Relaxed point defects in Cu2SiTeS2 (Cmc21)

Each is one defect in a periodic cell, named by the atoms that it adds and removes. Nearby atoms may have rearranged, and its site needn't be the most stable one. Unless it was free, the lattice is the bulk crystal's, which may come from another functional.

One interstitial Cu atom (Cu25S24Si12Te12, charge +1), relaxed in r2SCAN:
73
Lattice="-11.2107 0 0 -5.6054 10.0393 0 0 0 -12.8514" pbc="T T T"
Cu -7.631 4.34 -12.848
Cu -3.542 4.636 -12.84
Cu -13.244 7.719 -12.841
Cu -3.321 2.474 -11.696
Te -5.63 1.116 -10.706
Te -11.205 4.485 -10.696
Te -5.591 7.823 -10.697
S -9.359 1.103 -10.567
S -1.811 1.085 -10.57
S -7.45 4.438 -10.57
S -13.053 7.826 -10.564
S -9.366 7.782 -10.573
S -3.728 4.509 -10.523
Si -11.185 2.039 -10.033
Si -5.64 5.38 -10.028
Si -11.2 8.691 -10.019
Cu -7.657 2.338 -9.623
Cu -13.192 5.733 -9.613
Cu -9.175 5.676 -9.627
Cu -14.795 9.04 -9.623
Cu -7.658 8.985 -9.641
Cu -3.724 2.355 -9.39
Te -11.229 2.225 -7.485
Te -5.599 5.568 -7.476
Te -11.2 8.919 -7.47
S -9.345 5.591 -7.351
S -7.434 8.926 -7.365
S -7.445 2.252 -7.345
S -13.027 5.609 -7.344
S -14.953 8.943 -7.348
S -3.752 2.249 -7.212
Si -5.62 1.326 -6.789
Si -11.185 4.684 -6.825
Si -5.581 8.03 -6.829
Cu -9.178 1.027 -6.44
Cu -1.999 0.961 -6.412
Cu -7.615 4.36 -6.414
Cu -3.545 4.419 -6.418
Cu -13.223 7.714 -6.421
Cu -9.157 7.71 -6.434
Te -11.192 4.464 -4.27
Te -5.588 7.811 -4.275
S -9.356 1.092 -4.153
Te -5.608 1.103 -4.241
S -1.821 1.071 -4.141
S -7.437 4.442 -4.134
S -3.743 4.464 -4.141
S -13.061 7.8 -4.142
S -9.367 7.776 -4.149
Si -11.2 2.002 -3.632
Si -5.598 5.358 -3.624
Si -11.213 8.683 -3.617
Cu -3.545 2.337 -3.342
Cu -13.228 5.68 -3.25
Cu -7.647 2.319 -3.223
Cu -9.173 5.673 -3.21
Cu -14.793 9.031 -3.208
Cu -7.642 8.987 -3.243
Te -11.214 2.239 -1.078
Te -5.633 5.575 -1.057
Te -11.223 8.902 -1.061
S -3.823 2.235 -1.026
S -13 5.641 -0.972
S -7.457 8.883 -0.961
S -7.485 2.244 -0.937
S -9.344 5.59 -0.928
S -14.971 8.943 -0.927
Si -5.658 1.31 -0.443
Si -11.185 4.69 -0.409
Si -5.593 8.023 -0.402
Cu -1.927 0.906 -0.081
Cu -9.194 1.02 0
Cu -9.188 7.704 -0.005

One interstitial Si atom (Cu24S24Si13Te12, charge +2), loosely relaxed in r2SCAN:
73
Lattice="-11.2107 0 0 -5.6054 10.0393 0 0 0 -12.8514" pbc="T T T"
Cu -9.099 1.016 -12.826
Cu -1.99 0.954 -12.839
Cu -7.621 4.292 -12.824
Cu -9.216 7.643 -12.83
Cu -13.474 8.604 -12.525
Si -14.186 6.368 -12.173
Te -5.58 1.146 -10.665
Te -11.186 4.463 -10.693
Te -5.531 7.792 -10.691
S -9.359 1.126 -10.557
S -1.816 1.062 -10.567
S -7.46 4.416 -10.552
S -3.801 4.31 -10.521
S -9.279 7.764 -10.546
S -12.935 7.984 -10.398
Si -11.22 2 -9.995
Si -5.648 5.323 -9.988
Cu -13.3 5.747 -9.863
Si -11.003 8.785 -9.912
Cu -3.533 2.206 -9.564
Cu -7.646 2.317 -9.599
Cu -9.168 5.664 -9.596
Cu -7.586 9.003 -9.616
Cu -14.798 9.102 -9.569
Te -11.198 2.198 -7.456
Te -5.586 5.543 -7.459
S -13.014 5.576 -7.466
Te -11.137 8.91 -7.393
S -7.402 2.231 -7.336
S -3.711 2.225 -7.305
S -9.333 5.582 -7.328
S -14.935 8.926 -7.314
S -7.415 8.908 -7.344
Si -5.559 1.333 -6.776
Si -11.181 4.667 -6.847
Si -5.568 8.01 -6.819
Cu -3.503 4.377 -6.47
Cu -13.206 7.639 -6.465
Cu -9.127 1.019 -6.434
Cu -1.992 0.962 -6.403
Cu -7.614 4.329 -6.412
Cu -9.116 7.688 -6.374
Te -11.178 4.437 -4.276
Te -5.612 7.775 -4.266
S -9.334 1.102 -4.161
Te -5.59 1.086 -4.223
S -3.75 4.39 -4.173
S -13.058 7.747 -4.168
S -1.824 1.055 -4.128
S -7.444 4.408 -4.132
S -9.368 7.753 -4.095
Si -5.594 5.312 -3.67
Si -11.196 1.972 -3.63
Si -11.226 8.656 -3.609
Cu -13.246 5.628 -3.315
Cu -14.784 9.012 -3.336
Cu -7.628 2.299 -3.203
Cu -3.551 2.296 -3.234
Cu -9.161 5.646 -3.2
Cu -7.653 8.99 -3.205
Te -11.17 2.129 -1.053
Te -5.642 5.557 -1.092
S -15.137 9.046 -1.077
S -3.731 2.14 -0.951
S -12.992 5.356 -1.033
Te -11.269 8.826 -1.023
S -7.389 2.211 -0.919
S -9.33 5.54 -0.92
S -7.531 8.891 -0.918
Si -5.568 1.248 -0.388
Si -11.102 4.539 -0.386
Si -5.681 8.033 -0.404
Cu -3.694 4.208 -0.039

One interstitial Si atom (Cu24S24Si13Te12, charge +1, atomic moments summing to 0.6 μB), relaxed in r2SCAN:
73
Lattice="-11.2107 0 0 -5.6054 10.0393 0 0 0 -12.8514" pbc="T T T"
Cu -1.966 0.942 -12.836
Cu -9.043 1.021 -12.801
Cu -3.658 4.195 -12.828
Cu -7.608 4.3 -12.82
Cu -9.247 7.641 -12.822
Cu -13.556 8.571 -12.55
Si -13.949 6.322 -12.256
Te -5.545 1.168 -10.668
Te -11.202 4.47 -10.705
Te -5.547 7.78 -10.693
S -1.804 1.064 -10.559
S -9.336 1.105 -10.545
S -3.863 4.285 -10.469
S -7.5 4.431 -10.545
S -9.32 7.778 -10.535
S -12.969 8.049 -10.38
Si -11.196 2.004 -10.023
Si -5.666 5.31 -9.989
Cu -13.302 5.746 -9.949
Si -11.051 8.812 -9.913
Cu -7.625 2.32 -9.618
Cu -9.2 5.676 -9.586
Cu -7.59 8.991 -9.627
Cu -3.503 2.208 -9.526
Cu -14.838 9.1 -9.538
Te -11.191 2.191 -7.478
Te -5.598 5.536 -7.458
S -13.017 5.576 -7.475
Te -11.145 8.914 -7.378
S -7.392 2.232 -7.342
S -3.701 2.215 -7.276
S -9.342 5.582 -7.319
S -14.952 8.923 -7.294
S -7.422 8.91 -7.346
Si -11.195 4.664 -6.856
Si -5.557 1.329 -6.766
Si -5.585 7.999 -6.812
Cu -3.503 4.379 -6.475
Cu -13.214 7.633 -6.471
Cu -1.976 0.95 -6.387
Cu -9.122 1.028 -6.449
Cu -7.622 4.323 -6.408
Cu -9.12 7.697 -6.369
Te -11.175 4.438 -4.294
Te -5.63 7.784 -4.265
S -9.321 1.105 -4.174
Te -5.578 1.094 -4.22
S -3.778 4.386 -4.18
S -13.059 7.759 -4.175
S -1.812 1.06 -4.115
S -7.455 4.415 -4.128
S -9.377 7.762 -4.09
Si -11.178 1.974 -3.621
Si -5.611 5.319 -3.638
Si -11.233 8.665 -3.592
Cu -13.264 5.629 -3.385
Cu -14.79 9.014 -3.354
Cu -7.622 2.309 -3.203
Cu -3.538 2.306 -3.212
Cu -9.176 5.658 -3.19
Cu -7.667 9 -3.187
Te -11.132 2.088 -1.06
S -12.953 5.335 -1.125
Te -5.608 5.546 -1.074
S -15.2 9.115 -1.107
Te -11.312 8.822 -1.005
S -3.709 2.135 -0.934
S -7.365 2.22 -0.919
S -9.322 5.533 -0.914
S -7.545 8.87 -0.901
Si -5.551 1.249 -0.375
Si -11.095 4.509 -0.408
Si -5.672 8.029 -0.401

S in place of one Cu atom (Cu23S25Si12Te12, charge +1), loosely relaxed in r2SCAN:
72
Lattice="-11.2107 0 0 -5.6054 10.0393 0 0 0 -12.8514" pbc="T T T"
S -8.929 0.749 -12.042
Te -5.575 1.139 -10.708
Te -11.177 4.48 -10.719
Te -5.609 7.816 -10.722
S -1.845 1.079 -10.597
S -3.751 4.446 -10.577
S -7.451 4.492 -10.586
S -13.044 7.768 -10.602
S -9.381 7.813 -10.591
S -9.336 1.119 -10.112
Si -11.34 2.093 -9.951
Si -5.59 5.366 -10.041
Si -11.224 8.718 -10.049
Cu -3.571 2.327 -9.651
Cu -13.233 5.664 -9.657
Cu -7.656 9.008 -9.658
Cu -7.496 2.445 -9.556
Cu -9.183 5.726 -9.636
Cu -14.774 8.899 -9.589
Te -5.618 5.567 -7.482
Te -11.235 8.921 -7.495
S -3.751 2.25 -7.365
Te -11.248 2.258 -7.433
S -13.057 5.61 -7.369
S -9.36 5.601 -7.362
S -7.458 8.945 -7.378
S -7.426 2.267 -7.304
S -14.973 8.92 -7.325
Si -5.578 1.33 -6.819
Si -11.207 4.725 -6.815
Si -5.628 8.021 -6.83
Cu -9.17 1.017 -6.483
Cu -9.186 7.723 -6.453
Cu -2.047 0.994 -6.427
Cu -7.64 4.378 -6.399
Cu -3.563 4.37 -6.45
Cu -13.24 7.7 -6.4
Te -5.607 1.123 -4.269
Te -11.217 4.496 -4.275
Te -5.639 7.82 -4.278
S -9.416 1.133 -4.213
S -1.886 1.089 -4.157
S -3.781 4.441 -4.164
S -9.397 7.799 -4.165
S -7.479 4.467 -4.131
S -13.083 7.811 -4.132
Si -11.282 2.041 -3.635
Si -5.62 5.351 -3.615
Si -11.233 8.71 -3.609
Cu -7.688 2.316 -3.257
Cu -13.275 5.675 -3.253
Cu -14.846 9.093 -3.26
Cu -3.587 2.34 -3.217
Cu -9.203 5.71 -3.201
Cu -7.687 9.014 -3.221
Te -11.111 2.227 -1.125
Te -5.621 5.537 -1.057
Te -11.233 8.928 -1.059
S -7.33 2.31 -1.032
S -13.055 5.562 -0.964
S -14.966 8.759 -1.04
S -3.676 2.241 -0.934
S -9.372 5.6 -0.927
S -7.454 8.932 -0.942
Si -11.212 4.644 -0.46
Si -5.539 1.365 -0.435
Si -5.63 7.979 -0.44
Cu -1.909 1.028 -0.048
Cu -7.644 4.34 -0.024
Cu -3.558 4.356 -0.019
Cu -13.258 7.635 -0.049
Cu -9.193 7.721 -0.029

S in place of one Si atom (Cu24S25Si11Te12, charge +1, atomic moments summing to 0.9 μB), loosely relaxed in r2SCAN:
72
Lattice="-11.2107 0 0 -5.6054 10.0393 0 0 0 -12.8514" pbc="T T T"
Cu -9.07 0.973 -12.824
Cu -7.615 4.356 -12.849
Cu -3.565 4.383 -12.846
S -2.274 0.963 -10.66
Te -5.67 1.092 -10.719
Te -5.562 7.863 -10.688
S -9.147 1.01 -10.621
Te -11.152 4.504 -10.631
S -7.421 4.456 -10.562
S -3.751 4.478 -10.56
S -13.055 7.748 -10.577
S -9.401 7.741 -10.608
S -11.682 1.759 -10.187
Si -5.598 5.396 -10.027
Si -11.231 8.678 -10.04
Cu -7.701 8.934 -9.658
Cu -7.675 2.341 -9.623
Cu -3.763 2.381 -9.614
Cu -13.189 5.657 -9.627
Cu -9.135 5.702 -9.611
Cu -14.71 9.072 -9.627
Te -5.597 5.589 -7.47
Te -11.196 8.915 -7.492
Te -11.146 2.262 -7.413
S -7.429 8.988 -7.362
S -7.415 2.262 -7.336
S -3.744 2.27 -7.346
S -13.037 5.591 -7.334
S -9.354 5.609 -7.318
S -14.942 8.946 -7.348
Si -5.575 1.337 -6.821
Si -11.19 4.673 -6.771
Si -5.591 8.051 -6.827
Cu -9.14 1.026 -6.388
Cu -1.951 1.098 -6.427
Cu -7.623 4.372 -6.411
Cu -3.549 4.386 -6.416
Cu -13.221 7.706 -6.417
Cu -9.139 7.732 -6.437
Te -5.591 1.114 -4.266
Te -5.595 7.82 -4.273
Te -11.19 4.484 -4.208
S -9.384 1.111 -4.115
S -1.854 1.115 -4.121
S -7.447 4.462 -4.129
S -3.757 4.465 -4.133
S -13.055 7.787 -4.138
S -9.36 7.787 -4.144
Si -11.238 2.029 -3.56
Si -5.606 5.371 -3.608
Si -11.208 8.694 -3.621
Cu -7.637 2.326 -3.252
Cu -3.585 2.353 -3.227
Cu -13.232 5.669 -3.2
Cu -9.17 5.689 -3.178
Cu -14.79 9.033 -3.227
Cu -7.64 9.019 -3.243
Te -11.209 8.918 -1.071
Te -11.178 2.211 -0.983
S -7.432 2.262 -0.968
Te -5.602 5.588 -1.049
S -14.936 8.922 -0.952
S -7.432 8.93 -0.952
S -3.777 2.284 -0.946
S -13.046 5.579 -0.919
S -9.355 5.58 -0.9
Si -5.603 1.336 -0.434
Si -5.577 8.039 -0.404
Si -11.2 4.698 -0.307
Cu -2.094 0.996 -0.083
Cu -13.231 7.678 -0.002
Cu -9.156 7.709 -0.047

Te in place of one Cu atom (Cu23S24Si12Te13, charge +1), loosely relaxed in r2SCAN:
72
Lattice="-11.2107 0 0 -5.6054 10.0393 0 0 0 -12.8514" pbc="T T T"
Cu -13.167 7.641 -12.807
Te -8.863 0.411 -12.301
Te -5.55 1.162 -10.669
Te -11.156 4.497 -10.72
Te -5.582 7.85 -10.746
S -1.793 1.105 -10.59
S -3.732 4.446 -10.58
S -7.422 4.552 -10.596
S -9.363 7.836 -10.586
S -13.018 7.741 -10.525
S -9.287 1.274 -9.988
Si -5.553 5.391 -10.039
Si -11.207 8.727 -10.021
Si -11.286 2.119 -9.916
Cu -14.769 9.031 -9.695
Cu -7.629 9.027 -9.664
Cu -3.515 2.337 -9.63
Cu -13.205 5.612 -9.634
Cu -9.17 5.749 -9.632
Cu -7.436 2.56 -9.518
Te -5.617 5.578 -7.49
Te -11.222 8.946 -7.478
Te -11.289 2.279 -7.385
S -3.762 2.263 -7.35
S -13.072 5.615 -7.359
S -9.373 5.614 -7.36
S -14.987 8.933 -7.369
S -7.459 8.956 -7.387
S -7.427 2.302 -7.267
Si -5.625 8.031 -6.856
Si -5.591 1.36 -6.796
Si -11.222 4.74 -6.802
Cu -9.194 1.032 -6.477
Cu -13.245 7.719 -6.463
Cu -9.177 7.733 -6.452
Cu -2.082 0.991 -6.415
Cu -7.649 4.42 -6.381
Cu -3.575 4.381 -6.433
Te -11.223 4.508 -4.265
Te -5.664 7.803 -4.308
S -9.424 1.123 -4.19
Te -5.629 1.127 -4.241
S -3.791 4.441 -4.152
S -13.053 7.779 -4.185
S -9.389 7.799 -4.166
S -1.895 1.086 -4.148
S -7.493 4.451 -4.112
Si -11.289 2.044 -3.649
Si -5.635 5.345 -3.622
Si -11.231 8.705 -3.633
Cu -14.82 9.032 -3.409
Cu -7.721 2.316 -3.21
Cu -3.601 2.336 -3.219
Cu -13.286 5.671 -3.241
Cu -9.208 5.719 -3.197
Cu -7.684 9.014 -3.223
S -14.969 8.505 -1.212
Te -11.19 2.252 -1.133
Te -5.668 5.468 -1.059
Te -11.213 8.911 -1.069
S -7.434 2.223 -0.95
S -13.063 5.587 -0.952
S -3.725 2.254 -0.935
S -9.388 5.6 -0.922
S -7.453 8.942 -0.947
Si -5.671 7.917 -0.467
Si -5.536 1.322 -0.385
Si -11.235 4.661 -0.448
Cu -1.961 1.035 -0.03
Cu -7.691 4.311 -0.028
Cu -3.562 4.368 -0.019
Cu -9.179 7.72 -0.021

Te in place of one Cu atom (Cu23S24Si12Te13, charge +2, atomic moments summing to 0.8 μB), loosely relaxed in r2SCAN:
72
Lattice="-11.2107 0 0 -5.6054 10.0393 0 0 0 -12.8514" pbc="T T T"
Cu -13.208 7.657 -12.826
Te -8.785 0.396 -12.333
Te -5.593 1.172 -10.676
Te -11.175 4.526 -10.689
Te -5.6 7.849 -10.739
S -1.841 1.105 -10.568
S -7.43 4.549 -10.6
S -3.737 4.459 -10.582
S -9.371 7.832 -10.582
S -13.039 7.773 -10.534
S -9.335 1.309 -10.042
Si -5.565 5.39 -10.036
Si -11.206 8.735 -10.016
Si -11.34 2.14 -9.922
Cu -14.783 9.076 -9.715
Cu -3.558 2.358 -9.627
Cu -13.229 5.655 -9.629
Cu -9.166 5.745 -9.617
Cu -7.643 9.027 -9.644
Cu -7.481 2.568 -9.505
Te -5.622 5.579 -7.49
Te -11.222 8.936 -7.47
Te -11.285 2.271 -7.391
S -3.771 2.262 -7.35
S -13.069 5.608 -7.355
S -14.991 8.941 -7.387
S -7.462 8.961 -7.371
S -7.434 2.286 -7.27
S -9.371 5.611 -7.347
Si -5.623 8.031 -6.856
Si -5.598 1.347 -6.795
Si -11.217 4.735 -6.79
Cu -9.196 1.025 -6.479
Cu -13.263 7.719 -6.47
Cu -2.092 1.005 -6.407
Cu -7.649 4.403 -6.388
Cu -3.57 4.379 -6.438
Cu -9.172 7.728 -6.444
Te -5.666 7.793 -4.305
S -9.394 1.111 -4.192
Te -5.615 1.117 -4.25
S -3.775 4.432 -4.156
Te -11.194 4.482 -4.237
S -13.053 7.771 -4.194
S -9.386 7.789 -4.161
S -1.876 1.082 -4.133
S -7.484 4.445 -4.121
Si -11.255 2.016 -3.634
Si -5.625 5.333 -3.63
Si -11.228 8.698 -3.644
Cu -14.821 9.018 -3.42
Cu -13.264 5.664 -3.258
Cu -7.696 2.316 -3.227
Cu -3.591 2.332 -3.222
Cu -9.189 5.714 -3.193
Cu -7.684 9.013 -3.222
S -15.002 8.521 -1.225
Te -11.177 2.225 -1.094
Te -5.643 5.463 -1.065
Te -11.216 8.906 -1.072
S -7.389 2.243 -0.978
S -13.038 5.587 -0.966
S -3.696 2.257 -0.937
S -9.369 5.593 -0.918
S -7.467 8.943 -0.945
Si -5.698 7.904 -0.456
Si -5.506 1.326 -0.399
Si -11.21 4.663 -0.418
Cu -1.966 1.03 -0.003
Cu -7.668 4.309 -0.034
Cu -3.529 4.372 -0.019
Cu -9.178 7.714 -0.014

Te in place of one Si atom (Cu24S24Si11Te13, charge +2), loosely relaxed in r2SCAN:
72
Lattice="-11.2107 0 0 -5.6054 10.0393 0 0 0 -12.8514" pbc="T T T"
S -2.464 0.976 -10.66
Te -5.622 1.075 -10.749
Te -5.582 7.886 -10.688
S -8.823 0.98 -10.632
Te -11.19 4.477 -10.633
S -7.416 4.493 -10.581
S -3.776 4.498 -10.578
S -13.015 7.718 -10.604
S -9.385 7.699 -10.587
Te -11.266 1.623 -10.169
Si -5.603 5.433 -10.018
Si -11.203 8.641 -10.036
Cu -7.703 9.015 -9.678
Cu -7.498 2.439 -9.577
Cu -3.767 2.441 -9.569
Cu -9.161 5.646 -9.599
Cu -13.23 5.659 -9.624
Cu -14.717 8.994 -9.637
Te -5.607 5.602 -7.467
Te -11.21 8.92 -7.492
S -14.952 8.955 -7.358
S -7.443 8.979 -7.372
Te -11.227 2.256 -7.32
S -7.443 2.277 -7.318
S -3.776 2.276 -7.316
S -13.056 5.612 -7.338
S -9.352 5.616 -7.32
Si -5.608 1.335 -6.812
Si -11.201 4.737 -6.781
Si -5.597 8.061 -6.821
Cu -9.178 1.032 -6.401
Cu -2.042 1.023 -6.379
Cu -7.627 4.38 -6.391
Cu -3.56 4.398 -6.416
Cu -13.233 7.721 -6.417
Cu -9.153 7.743 -6.434
Te -5.596 1.111 -4.267
Te -5.606 7.833 -4.268
Te -11.195 4.47 -4.224
S -9.377 1.093 -4.113
S -1.861 1.087 -4.097
S -7.448 4.459 -4.121
S -3.76 4.469 -4.139
S -13.06 7.784 -4.141
S -9.368 7.777 -4.149
Si -11.228 1.999 -3.569
Si -5.609 5.378 -3.614
Si -11.216 8.686 -3.621
Cu -7.64 2.322 -3.255
Cu -3.583 2.364 -3.248
Cu -13.233 5.667 -3.213
Cu -9.177 5.686 -3.187
Cu -14.793 9.017 -3.225
Cu -7.661 8.997 -3.213
Te -5.609 5.596 -1.052
Te -11.216 8.92 -1.073
Te -11.217 2.201 -0.993
S -7.428 2.291 -0.975
S -3.782 2.289 -0.97
S -13.051 5.576 -0.93
S -9.368 5.58 -0.912
S -14.949 8.94 -0.944
S -7.446 8.934 -0.934
Si -5.606 1.345 -0.474
Si -11.208 4.678 -0.364
Si -5.585 8.048 -0.411
Cu -9.072 1.008 -0.015
Cu -2.132 1.002 -0.035
Cu -7.626 4.373 -0.011
Cu -3.572 4.38 -0.017
Cu -13.238 7.683 -0.029
Cu -9.17 7.704 -0.025

Te in place of one Si atom (Cu24S24Si11Te13, charge +1, atomic moments summing to 0.8 μB), loosely relaxed in r2SCAN:
72
Lattice="-11.2107 0 0 -5.6054 10.0393 0 0 0 -12.8514" pbc="T T T"
Te -5.635 1.066 -10.751
S -2.466 0.972 -10.662
Te -11.172 4.479 -10.653
Te -5.576 7.885 -10.687
S -8.831 0.991 -10.633
S -7.417 4.497 -10.577
S -3.779 4.491 -10.576
S -13.017 7.709 -10.588
S -9.392 7.7 -10.588
Te -11.278 1.598 -10.192
Si -5.601 5.43 -10.021
Si -11.211 8.644 -10.038
Cu -7.709 9.009 -9.678
Cu -7.5 2.443 -9.574
Cu -3.785 2.434 -9.573
Cu -13.221 5.632 -9.627
Cu -9.166 5.654 -9.593
Cu -14.701 9.001 -9.637
Te -5.608 5.595 -7.471
Te -11.212 8.917 -7.49
S -14.961 8.957 -7.355
S -7.443 8.975 -7.371
Te -11.222 2.254 -7.327
S -7.437 2.275 -7.313
S -3.776 2.277 -7.317
S -13.049 5.611 -7.337
S -9.355 5.609 -7.316
Si -5.602 1.336 -6.813
Si -11.203 4.722 -6.776
Si -5.599 8.057 -6.825
Cu -9.177 1.033 -6.402
Cu -2.036 1.026 -6.388
Cu -7.623 4.381 -6.391
Cu -3.561 4.403 -6.414
Cu -13.233 7.72 -6.418
Cu -9.156 7.742 -6.436
Te -5.598 1.114 -4.264
Te -5.601 7.831 -4.269
Te -11.192 4.473 -4.218
S -9.375 1.099 -4.112
S -1.858 1.097 -4.102
S -7.453 4.466 -4.121
S -3.76 4.472 -4.136
S -13.062 7.787 -4.138
S -9.369 7.788 -4.149
Si -11.225 2.006 -3.574
Si -5.61 5.376 -3.612
Si -11.219 8.691 -3.621
Cu -7.642 2.33 -3.253
Cu -3.587 2.363 -3.246
Cu -13.234 5.669 -3.206
Cu -9.18 5.699 -3.185
Cu -14.793 9.021 -3.22
Cu -7.654 9.004 -3.219
Te -5.607 5.592 -1.054
Te -11.217 8.92 -1.07
Te -11.213 2.201 -1.003
S -7.429 2.286 -0.974
S -3.784 2.291 -0.97
S -13.046 5.578 -0.922
S -9.364 5.581 -0.91
S -14.954 8.931 -0.941
S -7.444 8.935 -0.939
Si -5.605 1.347 -0.465
Si -11.203 4.677 -0.366
Si -5.589 8.042 -0.41
Cu -9.077 1.004 -0.021
Cu -2.126 1.008 -0.038
Cu -7.62 4.371 -0.008
Cu -3.573 4.385 -0.012
Cu -13.231 7.686 -0.017
Cu -9.168 7.709 -0.024

Cu in place of one S atom (Cu25S23Si12Te12, charge +1), relaxed in r2SCAN:
72
Lattice="-11.2107 0 0 -5.6054 10.0393 0 0 0 -12.8514" pbc="T T T"
Cu -2.042 0.992 -12.813
Cu -7.628 4.44 -12.844
Cu -3.554 4.373 -12.829
Cu -9.169 7.728 -12.837
Cu -9.092 0.937 -10.682
Te -5.729 1.114 -10.699
Te -11.222 4.417 -10.669
Te -5.624 7.856 -10.68
S -1.865 1.122 -10.554
S -7.468 4.522 -10.572
S -3.784 4.453 -10.551
S -13.033 7.76 -10.622
S -9.367 7.812 -10.55
Si -11.093 1.89 -10.119
Si -5.609 5.394 -10.011
Si -11.208 8.689 -10.003
Cu -3.643 2.312 -9.655
Cu -13.27 5.694 -9.648
Cu -9.247 5.683 -9.623
Cu -7.66 9.068 -9.624
Cu -7.417 2.541 -9.496
Cu -14.717 8.658 -9.499
Te -11.22 2.219 -7.524
Te -5.62 5.58 -7.454
Te -11.25 8.912 -7.463
S -3.776 2.256 -7.357
S -13.056 5.595 -7.353
S -7.467 2.253 -7.293
S -9.372 5.602 -7.344
S -14.987 8.95 -7.315
S -7.47 8.955 -7.341
Si -5.598 1.337 -6.807
Si -11.206 4.67 -6.834
Si -5.637 8.037 -6.805
Cu -9.226 1.048 -6.414
Cu -2.03 1.027 -6.419
Cu -7.648 4.377 -6.401
Cu -3.568 4.372 -6.42
Cu -13.256 7.69 -6.394
Cu -9.192 7.718 -6.429
Te -5.604 1.117 -4.254
Te -11.205 4.473 -4.273
Te -5.596 7.818 -4.255
S -9.381 1.108 -4.131
S -1.863 1.1 -4.137
S -3.772 4.44 -4.13
S -7.462 4.465 -4.124
S -13.072 7.793 -4.117
S -9.375 7.796 -4.144
Si -11.237 2.019 -3.623
Si -5.615 5.361 -3.609
Si -11.223 8.694 -3.614
Cu -7.652 2.333 -3.23
Cu -3.589 2.331 -3.195
Cu -13.25 5.658 -3.224
Cu -9.198 5.694 -3.207
Cu -7.647 9.011 -3.226
Cu -14.791 9.055 -3.195
Te -11.25 2.223 -1.055
Te -11.216 8.926 -1.051
Te -5.582 5.579 -1.043
S -7.409 2.341 -0.937
S -3.754 2.251 -0.903
S -13.035 5.552 -0.938
S -9.367 5.619 -0.925
S -14.944 8.884 -0.905
S -7.449 8.946 -0.933
Cu -9.098 0.996 -0.449
Si -5.594 1.342 -0.43
Si -11.18 4.681 -0.368
Si -5.619 8.027 -0.393
Cu -13.205 7.639 -0.046

Cu in place of one S atom (Cu25S23Si12Te12, charge -1), loosely relaxed in r2SCAN:
72
Lattice="-11.2107 0 0 -5.6054 10.0393 0 0 0 -12.8514" pbc="T T T"
Cu -2.042 1.035 -12.773
Cu -9.025 7.733 -12.821
Cu -10.161 0.615 -11.473
Te -5.789 1.081 -10.732
Te -11.312 4.487 -10.658
Te -5.648 7.783 -10.652
S -3.847 4.426 -10.551
S -7.531 4.461 -10.587
S -13.044 7.776 -10.614
S -2.064 1.182 -10.491
S -9.356 7.8 -10.54
Si -11.282 1.944 -10.125
Si -5.683 5.346 -10.001
Si -11.205 8.682 -10.021
Cu -13.375 5.71 -9.658
Cu -3.833 2.332 -9.608
Cu -9.275 5.665 -9.62
Cu -7.651 9.09 -9.628
Cu -7.263 2.621 -9.392
Cu -14.768 8.503 -9.445
Te -11.242 2.23 -7.53
Te -11.243 8.887 -7.466
Te -5.646 5.533 -7.44
S -13.083 5.571 -7.367
S -3.797 2.237 -7.324
S -9.397 5.597 -7.338
S -14.998 8.909 -7.279
S -7.465 8.95 -7.334
S -7.457 2.239 -7.246
Si -5.602 1.301 -6.772
Si -11.233 4.662 -6.824
Si -5.655 7.99 -6.767
Cu -9.238 1.024 -6.478
Cu -2.025 1.025 -6.414
Cu -7.677 4.382 -6.374
Cu -3.585 4.366 -6.404
Cu -13.247 7.646 -6.405
Cu -9.181 7.719 -6.41
Te -11.209 4.494 -4.268
S -9.417 1.127 -4.195
Te -5.612 1.098 -4.229
Te -5.621 7.725 -4.241
S -1.872 1.092 -4.131
S -7.472 4.431 -4.116
S -3.78 4.41 -4.131
S -13.03 7.752 -4.138
S -9.341 7.782 -4.119
Si -11.264 2.04 -3.63
Si -11.199 8.668 -3.604
Si -5.623 5.255 -3.434
Cu -14.792 9.061 -3.371
Cu -7.693 2.308 -3.238
Cu -3.594 2.324 -3.179
Cu -13.277 5.625 -3.2
Cu -9.18 5.672 -3.162
Cu -7.6 9.005 -3.182
S -14.866 8.538 -1.18
Te -11.182 2.237 -1.061
S -7.416 2.258 -0.958
Te -5.618 5.668 -1.018
Te -11.109 8.885 -1.048
Cu -8.984 0.7 -0.892
S -3.748 2.255 -0.899
S -13.039 5.527 -0.92
S -9.331 5.615 -0.883
S -7.341 9.015 -0.91
Si -5.575 1.325 -0.442
Si -11.168 4.71 -0.347
Cu -7.566 4.365 -0.03
Cu -3.647 4.39 0
Cu -13.102 7.636 -0.026
Si -5.37 9.064 -0.004
